Relaxed structures: P63/mmc TaS2(0001) on Pmmn Cu3Sn(021)

10 cells of TaS2(0001) on 2 of Cu3Sn(021), with [5-4-10] along [100]; the film is strained by +2.5% and −4.1% in the plane and +0.7% along its normal. The learned potential PET-MAD placed the film on the substrate, for up to three pairs of terminations. DFT then relaxed up to 6 Å on each side of the interface, with the rest of the substrate held and the rest of the film rigid, and the same atoms of each slab alone.

The strained slab of P63/mmc TaS2(0001) alone (40 S and 20 Ta atoms), relaxed in r2SCAN+rVV10:
60
Lattice="-8.5639 0 0 -4.282 -10.9685 0 0 0 22.4" pbc="T T F"
S -5.354 -10.345 6.582
S -10.921 -9.249 6.583
S -7.924 -8.152 6.583
S -4.927 -7.055 6.582
S -10.494 -5.958 6.582
S -7.495 -4.861 6.583
S -4.498 -3.765 6.582
S -1.501 -2.668 6.583
S -7.069 -1.571 6.583
S -4.07 -0.473 6.582
Ta -7.215 -9.946 8.148
Ta -4.218 -8.846 8.148
Ta -9.786 -7.749 8.148
Ta -6.789 -6.654 8.148
Ta -3.79 -5.559 8.148
Ta -9.356 -4.462 8.148
Ta -6.357 -3.363 8.148
Ta -3.363 -2.264 8.148
Ta -8.931 -1.169 8.148
Ta -5.931 -0.075 8.148
S -5.354 -10.341 9.707
S -10.92 -9.245 9.706
S -7.924 -8.148 9.706
S -4.926 -7.051 9.707
S -10.492 -5.954 9.707
S -7.495 -4.857 9.706
S -4.497 -3.761 9.706
S -1.5 -2.664 9.706
S -7.068 -1.567 9.706
S -4.069 -0.47 9.707
S -12.063 -10.786 12.697
S -9.065 -9.689 12.697
S -6.068 -8.592 12.697
S -3.071 -7.495 12.697
S -8.637 -6.398 12.697
S -5.64 -5.301 12.697
S -2.642 -4.205 12.697
S -8.209 -3.108 12.697
S -5.212 -2.011 12.697
S -2.214 -0.914 12.697
Ta -7.211 -10.076 14.252
Ta -4.214 -8.979 14.252
Ta -9.78 -7.883 14.252
Ta -6.783 -6.786 14.252
Ta -3.785 -5.689 14.252
Ta -9.352 -4.592 14.252
Ta -6.355 -3.495 14.252
Ta -3.357 -2.398 14.252
Ta -8.924 -1.302 14.252
Ta -5.926 -0.205 14.252
S -12.066 -10.784 15.819
S -9.069 -9.687 15.819
S -6.071 -8.59 15.819
S -3.074 -7.493 15.819
S -8.64 -6.396 15.819
S -5.643 -5.299 15.819
S -2.646 -4.202 15.819
S -8.212 -3.106 15.819
S -5.215 -2.009 15.819
S -2.217 -0.912 15.819
